Relaxed surfaces of CoIrGa2 (Fm-3m)

Miller indices refer to the conventional cell with roughly a = 5.9 Å. A slab's termination, or an adsorbate's site, needn't be the most stable one. Unless it was free, the lattice is the bulk crystal's, which may come from another functional.

A (210) slab with H added as an adsorbate (Co6Ga12HIr6, net moment 0.2 μB), relaxed in RPBE with the first 13 atoms held:
25
Lattice="6.0222 0 0 3.0111 6.7326 0 0 0 22.3995" pbc="T T F"
Ga 4.532 0.443 6.104
Ir 3.017 5.296 6.785
Co 5.981 5.336 6.825
Ga 7.491 3.319 7.031
Ga 4.577 3.307 7.086
Ir 2.994 1.426 7.908
Co 6.05 1.436 7.933
Ga 4.51 6.146 8.591
Ga 7.53 6.054 8.671
Co 3.035 4.021 9.316
Ir 6.006 4.026 9.299
Ga 4.51 1.989 9.922
Ga 1.512 2.049 9.978
Ir 0.024 0.004 10.605
Co 6.015 6.725 10.582
Ga 7.53 4.727 11.228
Ga 4.535 4.633 11.324
Co 5.994 2.581 11.936
Ir 3.026 2.616 11.976
Ga 1.447 0.748 12.8
Ga 4.532 0.724 12.892
Co 3.06 5.443 13.093
Ir 5.972 5.494 13.204
Ga 7.487 3.604 13.742
H 5.483 5.402 14.743
